Relaxed surfaces of CaSiCuLiS4 (P31)

Miller indices refer to the conventional cell with roughly a = 6.0 Å, c = 14.9 Å. A slab's termination, or an adsorbate's site, needn't be the most stable one. Unless it was free, the lattice is the bulk crystal's, which may come from another functional.

A (10-10) slab (6 Ca, 6 Cu, 6 Li, 24 S and 6 Si atoms), relaxed in r2SCAN with the first 19 atoms held:
48
Lattice="6.0835 0 0 0 14.9273 0 0 0 25.7699" pbc="T T F"
Cu 0.769 6.111 10.832
S 4.735 5.149 10.88
S 1.672 0.174 11.441
Si 3.786 0.003 11.634
S 2.766 9.84 11.946
Cu 4.66 11.087 11.966
Li 3.704 3.871 12.529
S 4.61 1.65 12.697
Ca 4.545 7.462 12.778
S 4.227 13.214 12.782
S 1.313 6.626 12.976
Ca 1.416 12.437 12.991
Cu 0.654 1.135 13.299
S 1.578 3.262 13.265
Li 1.62 8.846 13.844
S 5.76 10.125 13.776
Si 0.804 4.979 14.221
S 4.775 4.865 14.471
S 1.584 14.816 14.948
S 4.193 6.774 7.727
S 4.803 3.443 7.876
Ca 1.25 7.266 8.038
S 2.283 9.843 8.352
Cu 4.356 1.621 8.806
Si 3.896 5.043 8.903
Li 4.24 8.827 9.064
S 1.785 4.826 9.226
S 4.494 14.624 9.644
Li 0.679 13.785 9.709
Si 1.418 9.924 10.256
S 0.047 8.266 10.35
S 0.204 11.633 10.476
Ca 0.306 2.817 10.633
Li 3.862 13.994 14.933
Ca 3.041 2.335 15.438
S 3.237 8.422 15.49
Si 4.534 10.084 15.542
Cu 3.579 6.301 15.576
S 3.121 11.734 15.56
S 1.707 5.116 16.132
S 4.741 0.336 16.772
Cu 1.302 11.57 16.837
Si 0.779 0.163 16.947
Li 0.288 3.683 17.255
S 5.666 10.239 17.314
S 1.611 1.895 17.774
Ca 4.449 12.707 17.826
S 1.18 13.409 18.204

A (0001) slab (6 Ca, 6 Cu, 6 Li, 24 S and 6 Si atoms), relaxed in r2SCAN with the first 18 atoms held:
48
Lattice="6.0835 0 0 0 10.537 0 0 0 29.9473" pbc="T T F"
Ca 1.416 2.553 12.486
Ca 4.457 7.822 12.486
S 4.227 2.762 13.262
S 1.185 8.031 13.262
Li 3.801 0.553 13.871
Li 0.759 5.821 13.871
S 1.584 0.596 14.864
S 4.626 5.865 14.864
Si 3.786 3.91 14.979
Si 0.744 9.179 14.979
S 1.672 4.104 15.149
S 4.714 9.372 15.149
Cu 0.654 2.246 16.111
Cu 3.696 7.514 16.111
S 4.61 2.847 16.626
S 1.568 8.116 16.626
Ca 0.123 5.218 17.462
Ca 3.165 10.486 17.462
S 0.681 5.717 8.049
S 3.363 0 8.109
Ca 1.702 8.3 8.286
Li 1.78 1.65 8.928
Li 4.944 6.233 9.507
Si 4.476 0.025 9.916
Si 1.53 5.304 9.932
S 2.689 3.547 10.028
S 5.706 8.775 9.983
S 5.805 1.656 10.163
S 2.82 6.969 10.356
Cu 4.731 3.486 11.026
Cu 1.542 8.889 11.199
S 0.027 5.224 11.483
S 3.142 10.432 11.586
S 1.517 2.35 18.335
S 4.634 7.501 18.306
Li 3.689 3.069 18.71
S 1.721 6.124 19.806
S 4.773 0.953 19.85
Si 0.84 1.239 20
Si 3.786 6.582 20.016
S 1.711 9.879 20.013
S 4.731 4.601 20.139
Li 0.222 8.023 20.087
Cu 0.853 4.326 20.742
Cu 3.854 9.616 20.676
S 4.41 7.709 21.677
S 1.193 2.394 21.826
Ca 4.127 2.65 21.82

A (01-11) slab (9 Ca, 9 Cu, 9 Li, 36 S and 9 Si atoms), relaxed in r2SCAN with the first 30 atoms held:
72
Lattice="6.0835 0 0 -3.0418 15.8298 0 0 0 29.855" pbc="T T F"
Cu -1.424 12.771 11.891
S -1.856 15.048 11.953
S 2.766 11.589 12.287
Ca 1.416 14.386 12.409
Cu 0.769 7.701 12.478
S 4.735 6.81 12.843
Ca 0.123 4.115 13.208
S 4.626 1.45 13.462
Li 0.759 0.527 13.834
Ca -1.539 9.623 13.864
S -0.324 12.466 13.918
S 1.313 8.9 14.328
Li 1.62 11.283 14.408
Li 3.704 6.153 14.824
S 1.672 2.305 15.028
S 3.203 14.496 15.233
Si 3.786 2.208 15.267
Si -1.548 12.882 15.61
S 4.61 4.115 15.722
S 1.578 5.824 15.72
S 3.32 11.2 16
Si 0.804 7.762 16.051
S -1.308 7.737 16.324
Cu 0.654 3.83 16.46
S 4.227 0.972 16.921
Cu 1.618 14.524 16.859
S -0.276 13.342 17.255
Ca 1.416 0.309 17.377
Cu 3.811 9.455 17.446
S 1.694 8.564 17.811
S 1.63 4.574 7.606
Cu 3.187 5.805 8.252
S 1.568 0.166 8.441
Ca 3.034 2.537 8.698
S 2.43 10.395 8.944
Li 0.429 14.69 8.947
S 4.338 7.249 9.349
Ca 1.28 7.85 9.323
Li 0.708 4.429 9.753
Li -1.62 10.867 10.039
S 4.697 0.549 10.124
Si 0.757 0.549 10.336
S 0.153 12.717 10.252
S 4.621 4.097 10.74
Si 1.435 11.048 10.654
S 1.476 2.444 11.069
Si 3.863 6.051 11.053
S 0.034 9.538 11.215
S 1.745 5.998 11.405
Cu 3.666 2.101 11.56
Ca 3.112 5.736 17.972
S 1.566 3.162 18.445
Li 3.825 2.36 18.738
Ca 1.606 11.535 18.882
S 2.744 14.306 18.92
S -1.404 10.582 19.225
Li -1.328 13.179 19.553
Li 0.677 8.105 19.982
S 3.067 0.431 20.058
S 4.804 4.153 20.097
Si 0.878 4.028 20.286
S 1.67 5.975 20.429
Si 3.795 9.345 20.64
Si 1.441 14.688 20.607
Cu 3.833 6.012 20.889
S 0.45 12.937 21.051
S 1.919 9.81 21.174
Cu 1.259 0.709 21.335
S -1.172 7.835 21.455
Ca 4.335 2.068 21.934
S 1.287 2.907 22.036
S 2.564 15.493 22.223

A (10-12) slab (9 Ca, 9 Cu, 9 Li, 36 S and 9 Si atoms), relaxed in r2SCAN with the first 32 atoms held:
72
Lattice="6.0835 0 0 0 18.2716 0 0 0 28.8813" pbc="T T F"
Cu 0.654 14.418 11.814
Li 3.801 11.611 11.905
S 4.735 0.82 12.153
Cu 1.618 8.083 12.16
Li 4.662 5.169 12.403
S 1.584 12.448 12.443
Cu 0.769 1.634 12.669
Li 3.704 17.096 12.763
S 1.578 16.175 13.013
S 2.718 6.254 13.084
S 0.279 3.822 13.256
Ca 4.457 8.595 13.777
S 4.714 11.665 14.046
S 1.185 9.35 14.054
Si 0.744 11.414 14.106
Si 1.494 5.114 14.402
Ca 3.165 14.197 14.469
S 1.313 0.818 14.717
Si 0.804 17.026 14.784
S 4.775 16.788 14.923
Ca 4.545 1.615 15.038
S 0.161 6.355 15.501
S 2.766 4.038 15.729
S 1.568 12.147 15.924
Cu 3.696 11.38 16.118
Li 0.759 8.573 16.21
Cu 4.66 5.045 16.464
S 1.694 16.054 16.457
Li 1.62 2.131 16.707
S 4.626 9.41 16.747
Cu 3.811 16.867 16.973
Li 0.662 14.058 17.067
S 3.706 7.306 8.327
S 4.746 15.355 8.263
Cu 4.229 17.382 8.393
S 4.633 1.157 8.596
S 0.072 9.642 8.893
Cu 3.884 5.399 9.21
Li 1.825 8.225 9.493
S 3.991 12.366 9.647
Ca 0.838 12.176 9.681
S 1.646 14.874 9.746
Si 4.842 8.326 9.835
Si 3.736 14.443 9.867
Si 3.804 1.704 10.418
Ca 0.177 17.166 10.465
S 1.696 1.526 10.571
S 4.273 3.821 10.559
Ca 1.387 4.375 10.832
S 6.048 6.968 11.057
S 3.435 9.233 11.21
S 4.563 15.064 11.769
S 4.555 13.332 17.08
S 3.584 0.925 17.529
S 5.909 3.445 17.779
Ca 1.565 5.803 17.841
S 4.231 6.442 18.413
S 1.579 8.564 18.409
Si 3.693 8.546 18.498
Ca 5.982 11.233 18.505
Si 4.873 1.887 18.906
Si 3.888 13.985 19.009
S 4.224 16.092 19.1
S 1.793 13.566 19.246
Ca 1.175 16.321 19.196
S 0.265 0.594 19.718
Li 4.758 4.686 19.75
Cu 1.976 1.819 19.971
S 4.407 9.544 20.161
S 3.799 2.774 20.519
Li 3.126 11.553 20.528
S 4.919 12.991 20.517
